Relaxed structures: Fd-3m PrPt2(110) on Fm-3m Pd(110)

1 cell of PrPt2(110) on 4 of Pd(110), with [1-10] along [1-10]; the film is strained by +0.3% and +0.3% in the plane and −0.1% along its normal. The learned potential PET-MAD placed the film on the substrate, for up to three pairs of terminations. DFT then relaxed up to 6 Å on each side of the interface, with the rest of the substrate held and the rest of the film rigid, and the same atoms of each slab alone.

The interface (36 Pd, 10 Pr and 20 Pt atoms), relaxed in r2SCAN+rVV10:
66
Lattice="5.5115 0 0 0 7.7944 0 0 0 38.4" pbc="T T F"
Pd 0.008 0 6.871
Pd 2.763 0 6.871
Pd 0.008 3.897 6.871
Pd 2.763 3.897 6.871
Pd 1.385 1.949 8.14
Pd 4.141 1.949 8.14
Pd 1.385 5.847 8.14
Pd 4.141 5.847 8.14
Pd 0.006 0.002 9.552
Pd 2.762 0.002 9.552
Pd 0.006 3.899 9.552
Pd 2.762 3.899 9.552
Pd 1.379 1.95 10.925
Pd 4.135 1.95 10.925
Pd 1.379 5.847 10.925
Pd 4.135 5.847 10.925
Pd 0 0 12.273
Pd 2.756 0 12.273
Pd 0 3.897 12.273
Pd 2.756 3.897 12.273
Pd 1.375 1.939 13.65
Pd 4.131 5.854 13.65
Pd 4.131 1.939 13.655
Pd 1.376 5.853 13.655
Pd 2.752 3.895 15.011
Pd 5.508 3.896 15.011
Pd 2.751 7.793 15.041
Pd 5.507 7.792 15.041
Pd 1.371 1.942 16.406
Pd 4.128 1.929 16.436
Pd 4.127 5.848 16.407
Pd 1.372 5.861 16.437
Pd 2.748 3.894 17.735
Pd 5.503 3.895 17.735
Pd 2.749 7.794 17.808
Pd 5.505 7.791 17.808
Pt 1.367 1.984 19.127
Pt 4.124 5.806 19.127
Pr 4.123 2.708 20.026
Pr 1.369 5.083 20.023
Pt 2.746 7.793 20.523
Pt 5.501 7.792 20.523
Pt 1.367 1.974 21.795
Pt 4.122 5.817 21.797
Pr 4.121 1.024 23.089
Pt 2.743 3.895 23.131
Pt 5.499 3.893 23.132
Pr 1.365 6.762 23.089
Pt 1.366 1.947 24.474
Pt 4.122 5.84 24.477
Pr 4.124 2.918 25.846
Pr 1.365 4.865 25.848
Pt 2.742 7.792 25.847
Pt 5.505 7.788 25.846
Pt 1.368 1.971 27.235
Pt 4.124 5.817 27.232
Pr 4.129 1.025 28.506
Pr 1.375 6.756 28.505
Pt 2.754 3.888 28.651
Pt 5.507 3.902 28.652
Pt 1.364 2.233 30.302
Pt 4.122 5.559 30.303
Pt 2.751 0.003 30.954
Pt 5.51 7.784 30.953
Pr 4.12 2.72 31.458
Pr 1.369 5.084 31.47

The strained slab of Fd-3m PrPt2(110) alone (10 Pr and 20 Pt atoms), relaxed in r2SCAN+rVV10:
30
Lattice="5.5115 0 0 0 7.7944 0 0 0 25.92" pbc="T T F"
Pr 4.115 2.392 6.744
Pt 1.361 1.87 6.978
Pt 4.115 5.295 7.133
Pr 1.36 4.65 8.114
Pt 2.74 7.671 8.283
Pt 5.486 7.675 8.283
Pt 1.359 1.893 9.609
Pt 4.117 5.807 9.675
Pr 4.115 1.124 10.709
Pr 1.36 6.803 10.935
Pt 2.729 3.897 10.996
Pt 5.502 3.897 10.996
Pt 1.36 1.941 12.309
Pt 4.116 5.835 12.312
Pr 4.118 2.913 13.681
Pr 1.359 4.86 13.683
Pt 2.736 7.787 13.682
Pt 5.498 7.782 13.68
Pt 1.362 1.965 15.07
Pt 4.118 5.811 15.067
Pr 4.123 1.02 16.341
Pr 1.369 6.751 16.34
Pt 2.748 3.883 16.486
Pt 5.501 3.896 16.487
Pt 1.358 2.228 18.137
Pt 4.116 5.554 18.138
Pt 2.745 7.792 18.788
Pt 5.504 7.778 18.787
Pr 4.114 2.715 19.292
Pr 1.363 5.078 19.304

The interface (36 Pd, 10 Pr and 20 Pt atoms), relaxed in r2SCAN+rVV10:
66
Lattice="5.5115 0 0 0 7.7944 0 0 0 40.32" pbc="T T F"
Pd 0.008 0 7.374
Pd 2.763 0 7.374
Pd 0.008 3.897 7.374
Pd 2.763 3.897 7.374
Pd 1.385 1.949 8.643
Pd 4.141 1.949 8.643
Pd 1.385 5.847 8.643
Pd 4.141 5.847 8.643
Pd 0.006 0.002 10.056
Pd 2.762 0.002 10.056
Pd 0.006 3.899 10.056
Pd 2.762 3.899 10.056
Pd 1.379 1.95 11.428
Pd 4.135 1.95 11.428
Pd 1.379 5.847 11.428
Pd 4.135 5.847 11.428
Pd 0 0 12.776
Pd 2.756 0 12.776
Pd 0 3.897 12.776
Pd 2.756 3.897 12.776
Pd 1.379 1.955 14.156
Pd 4.135 1.959 14.156
Pd 1.379 5.837 14.166
Pd 4.134 5.837 14.152
Pd 0.004 3.916 15.55
Pd 0.004 7.773 15.518
Pd 2.756 7.773 15.518
Pd 2.757 3.916 15.55
Pd 1.381 1.976 16.89
Pd 4.137 1.97 16.894
Pd 1.381 5.822 17.006
Pd 4.137 5.825 16.956
Pd 0.03 0.022 18.227
Pd 2.734 0.022 18.227
Pd 0.022 3.895 18.355
Pd 2.741 3.895 18.355
Pt 4.139 1.842 19.615
Pr 4.137 6.071 19.961
Pr 1.383 0.855 20.666
Pt 0.046 3.684 21.045
Pt 2.723 3.682 21.046
Pt 1.386 5.738 22.166
Pt 4.142 1.728 22.259
Pr 4.141 4.864 23.441
Pr 1.385 2.739 23.614
Pt 0.01 7.65 23.577
Pt 2.761 7.65 23.576
Pt 4.141 1.793 24.937
Pt 1.386 5.718 24.951
Pr 1.385 0.805 26.291
Pt 0.013 3.728 26.288
Pt 2.761 3.732 26.29
Pr 4.144 6.653 26.289
Pt 4.142 1.739 27.612
Pt 1.387 5.676 27.713
Pr 1.386 2.741 28.98
Pr 4.14 4.833 29.047
Pt 0.013 7.628 29.084
Pt 2.764 7.627 29.082
Pt 4.146 1.808 30.304
Pt 1.386 6.021 30.812
Pt 0.025 3.793 31.519
Pt 2.743 3.785 31.519
Pr 1.373 1.02 32.062
Pr 4.128 6.371 32.209
Pt 4.13 1.405 32.89

The strained slab of Fd-3m PrPt2(110) alone (10 Pr and 20 Pt atoms), relaxed in r2SCAN+rVV10:
30
Lattice="5.5115 0 0 0 7.7944 0 0 0 26.88" pbc="T T F"
Pt 4.138 1.533 6.874
Pr 1.383 1.066 7.834
Pr 4.139 6.598 7.916
Pt 0.018 3.814 8.251
Pt 2.752 3.813 8.252
Pt 1.385 5.966 9.078
Pt 4.143 1.84 9.459
Pt 0.014 7.664 10.706
Pt 2.76 7.664 10.704
Pr 1.387 2.775 10.777
Pr 4.143 4.778 10.782
Pt 4.142 1.783 12.117
Pt 1.387 5.694 12.051
Pr 1.388 0.831 13.461
Pt 0.015 3.754 13.458
Pt 2.764 3.758 13.46
Pr 4.147 6.678 13.459
Pt 4.145 1.765 14.782
Pt 1.389 5.702 14.883
Pr 1.389 2.767 16.15
Pr 4.142 4.859 16.217
Pt 0.015 7.653 16.254
Pt 2.767 7.652 16.252
Pt 4.148 1.834 17.474
Pt 1.389 6.047 17.982
Pt 0.028 3.819 18.689
Pt 2.745 3.811 18.689
Pr 1.375 1.046 19.232
Pr 4.13 6.396 19.379
Pt 4.132 1.43 20.06

The interface (36 Pd, 10 Pr and 20 Pt atoms), relaxed in r2SCAN+rVV10:
66
Lattice="5.5115 0 0 0 7.7944 0 0 0 38.4" pbc="T T F"
Pd 0.008 0 6.787
Pd 2.763 0 6.787
Pd 0.008 3.897 6.787
Pd 2.763 3.897 6.787
Pd 1.385 1.949 8.056
Pd 4.141 1.949 8.056
Pd 1.385 5.847 8.056
Pd 4.141 5.847 8.056
Pd 0.006 0.002 9.468
Pd 2.762 0.002 9.468
Pd 0.006 3.899 9.468
Pd 2.762 3.899 9.468
Pd 1.379 1.95 10.84
Pd 4.135 1.95 10.84
Pd 1.379 5.847 10.84
Pd 4.135 5.847 10.84
Pd 0 0 12.188
Pd 2.756 0 12.188
Pd 0 3.897 12.188
Pd 2.756 3.897 12.188
Pd 4.131 5.849 13.528
Pd 1.374 5.851 13.531
Pd 1.366 1.947 13.59
Pd 4.124 1.949 13.589
Pd 5.493 0.1 14.921
Pd 2.737 3.806 14.9
Pd 5.492 3.785 15.047
Pd 2.735 0.126 15.052
Pd 1.354 5.853 16.122
Pd 4.101 5.85 16.117
Pd 1.334 1.962 16.632
Pd 4.096 1.95 16.627
Pd 2.726 4.245 17.527
Pd 5.471 7.419 17.561
Pd 2.695 0.002 18.045
Pd 5.46 3.958 18.038
Pr 5.378 1.161 19.541
Pt 1.303 5.867 19.532
Pt 4.051 5.886 19.526
Pr 2.622 2.862 19.614
Pt 2.649 0.032 20.836
Pt 5.401 3.947 20.844
Pr 2.648 4.928 22.225
Pr 5.405 6.873 22.183
Pt 1.258 1.984 22.285
Pt 4.017 1.994 22.286
Pt 2.643 0.044 23.6
Pt 5.397 3.942 23.6
Pr 5.4 1.015 24.941
Pr 2.642 2.962 24.942
Pt 1.269 5.885 24.94
Pt 4.018 5.889 24.941
Pt 2.642 0.04 26.315
Pt 5.398 3.941 26.312
Pt 1.266 1.993 27.672
Pt 4.025 1.991 27.673
Pr 2.639 4.826 27.753
Pr 5.394 6.952 27.756
Pt 2.643 0.071 28.998
Pt 5.4 3.91 29.006
Pt 1.264 5.895 30.318
Pt 4.016 5.891 30.318
Pr 5.393 0.79 31.098
Pr 2.638 3.207 31.103
Pt 2.641 0.261 31.601
Pt 5.395 3.744 31.607

The strained slab of Fd-3m PrPt2(110) alone (10 Pr and 20 Pt atoms), relaxed in r2SCAN+rVV10:
30
Lattice="5.5115 0 0 0 7.7944 0 0 0 25.6" pbc="T T F"
Pr 5.354 0.845 6.847
Pr 2.599 3.164 6.844
Pt 1.221 5.901 7.204
Pt 3.976 5.901 7.204
Pt 2.598 0.263 7.981
Pt 5.354 3.744 7.98
Pt 1.223 2.006 9.534
Pt 3.979 2.002 9.533
Pr 2.6 4.904 9.663
Pr 5.355 6.896 9.664
Pt 2.599 0.078 10.911
Pt 5.354 3.932 10.911
Pr 5.357 1.029 12.277
Pr 2.598 2.976 12.278
Pt 1.226 5.899 12.276
Pt 3.974 5.903 12.277
Pt 5.354 3.955 13.648
Pt 2.599 0.054 13.652
Pt 1.222 2.007 15.008
Pt 3.981 2.005 15.009
Pr 2.596 4.839 15.09
Pr 5.351 6.966 15.092
Pt 2.6 0.085 16.334
Pt 5.357 3.924 16.342
Pt 1.22 5.909 17.654
Pt 3.973 5.905 17.654
Pr 5.349 0.804 18.434
Pr 2.595 3.221 18.439
Pt 2.597 0.275 18.937
Pt 5.351 3.758 18.943
